Relaxed crystal structures

Nd2MgTiO6 (P21/c), relaxed in r2SCAN:
{"group": "P2_1/n", "cell": {"a": 5.462, "b": 5.613, "c": 7.783, "beta": 89.99}, "sites": [["Nd", "4e", 0.9881, 0.051, 0.2493], ["Mg", "2c", 0, 0.5, 0], ["Ti", "2b", 0.5, 0, 0], ["O", "4e", 0.0882, 0.4746, 0.2567], ["O", "4e", 0.6989, 0.2863, 0.0483], ["O", "4e", 0.7139, 0.3002, 0.4545]]}

NaNdTi2O6 (P21/m), relaxed in r2SCAN:
{"group": "P2_1/m", "cell": {"a": 5.428, "b": 7.693, "c": 5.436, "beta": 90.63}, "sites": [["Nd", "2e", 0.996, 0.25, 0.0256], ["Na", "2e", 0.5057, 0.25, 0.5187], ["Ti", "2c", 0, 0, 0.5], ["Ti", "2b", 0.5, 0, 0], ["O", "2e", 0.066, 0.25, 0.5091], ["O", "2e", 0.4371, 0.25, 0.9704], ["O", "4f", 0.7312, 0.0467, 0.269], ["O", "4f", 0.7889, 0.0211, 0.7894]]}

Nd2ZnTiO6 (P21/c), relaxed in r2SCAN:
{"group": "P2_1/n", "cell": {"a": 5.464, "b": 5.674, "c": 7.787, "beta": 89.81}, "sites": [["Nd", "4e", 0.9864, 0.0574, 0.2491], ["Zn", "2c", 0, 0.5, 0], ["Ti", "2b", 0.5, 0, 0], ["O", "4e", 0.0926, 0.4721, 0.2579], ["O", "4e", 0.6923, 0.287, 0.0505], ["O", "4e", 0.7118, 0.3066, 0.4531]]}

Nd2BeTiO6 (R-3), relaxed in r2SCAN:
{"group": "R-3", "cell": {"a": 5.363, "c": 12.91}, "sites": [["Nd", "6c", 0, 0, 0.2514], ["Ti", "3a", 0, 0, 0], ["Be", "3b", 0, 0, 0.5], ["O", "18f", 0.5501, 0.9933, 0.2485]]}

Nd2BeTiO6 (C2/m), relaxed in r2SCAN:
{"group": "I2/m", "cell": {"a": 5.364, "b": 5.295, "c": 7.555, "beta": 90.32}, "sites": [["Nd", "4i", 0.5058, 0, 0.2482], ["Ti", "2a", 0, 0, 0], ["Be", "2c", 0, 0, 0.5], ["O", "4i", 0.0644, 0, 0.2534], ["O", "8j", 0.2558, 0.2553, 0.9659]]}

Nd3AlTi3O12 (P1), relaxed in r2SCAN:
{"group": "P1", "cell": {"a": 5.394, "b": 5.419, "c": 7.684, "alpha": 90.31, "beta": 89.84, "gamma": 89.83}, "sites": [["Nd", "1a", 0.997, 0.015, 0.25], ["Nd", "1a", 0.505, 0.5258, 0.2426], ["Nd", "1a", 0.0028, 0.9716, 0.7661], ["Al", "1a", 0.4972, 0.002, 0.0012], ["Ti", "1a", 0.0026, 0.4927, 0.9941], ["Ti", "1a", 0.5013, 0.0078, 0.5189], ["Ti", "1a", 0.003, 0.4979, 0.5144], ["O", "1a", 0.063, 0.4856, 0.2552], ["O", "1a", 0.4335, 0.9878, 0.2511], ["O", "1a", 0.9356, 0.5058, 0.754], ["O", "1a", 0.5576, 0.0048, 0.7564], ["O", "1a", 0.734, 0.2535, 0.0463], ["O", "1a", 0.7582, 0.7681, 0.0414], ["O", "1a", 0.2486, 0.7441, 0.9841], ["O", "1a", 0.2211, 0.2167, 0.9818], ["O", "1a", 0.7155, 0.2696, 0.4547], ["O", "1a", 0.7677, 0.7733, 0.4654], ["O", "1a", 0.2575, 0.7249, 0.5274], ["O", "1a", 0.1915, 0.1968, 0.53]]}

Nd3YTi4O14 (R-3m), relaxed in r2SCAN:
{"group": "R-3m", "cell": {"a": 7.262, "c": 17.776}, "sites": [["Nd", "9e", 0.5, 0, 0], ["Y", "3b", 0, 0, 0.5], ["Ti", "3a", 0, 0, 0], ["Ti", "9d", 0.5, 0, 0.5], ["O", "6c", 0, 0, 0.3799], ["O", "18h", 0.1344, 0.8656, 0.1911], ["O", "18h", 0.8663, 0.1337, 0.0581]]}

Nd4HfTi3O14 (R-3m), relaxed in r2SCAN:
{"group": "R-3m", "cell": {"a": 7.363, "c": 18.031}, "sites": [["Nd", "9e", 0.5, 0, 0], ["Nd", "3b", 0, 0, 0.5], ["Hf", "3a", 0, 0, 0], ["Ti", "9d", 0.5, 0, 0.5], ["O", "6c", 0, 0, 0.3754], ["O", "18h", 0.1325, 0.8675, 0.1885], ["O", "18h", 0.8596, 0.1404, 0.0586]]}

Nd3ScTi4O14 (R-3m), relaxed in r2SCAN:
{"group": "R-3m", "cell": {"a": 7.23, "c": 17.571}, "sites": [["Nd", "9e", 0.5, 0, 0], ["Sc", "3b", 0, 0, 0.5], ["Ti", "3a", 0, 0, 0], ["Ti", "9d", 0.5, 0, 0.5], ["O", "6c", 0, 0, 0.3868], ["O", "18h", 0.1352, 0.8648, 0.1905], ["O", "18h", 0.8651, 0.1349, 0.0573]]}

Nd2MgTiO6 (P21/m), relaxed in r2SCAN:
{"group": "P2_1/m", "cell": {"a": 5.466, "b": 7.775, "c": 5.642, "beta": 90.51}, "sites": [["Nd", "2e", 0.9865, 0.25, 0.0629], ["Nd", "2e", 0.505, 0.25, 0.5461], ["Mg", "2c", 0, 0, 0.5], ["Ti", "2b", 0.5, 0, 0], ["O", "2e", 0.0912, 0.25, 0.4709], ["O", "2e", 0.412, 0.25, 0.9748], ["O", "4f", 0.6934, 0.047, 0.285], ["O", "4f", 0.7838, 0.0458, 0.8072]]}

Nd2MgTiO6 (R-3), relaxed in r2SCAN:
{"group": "R-3", "cell": {"a": 5.558, "c": 13.243}, "sites": [["Nd", "6c", 0, 0, 0.2509], ["Mg", "3a", 0, 0, 0], ["Ti", "3b", 0, 0, 0.5], ["O", "18f", 0.0105, 0.4274, 0.2494]]}
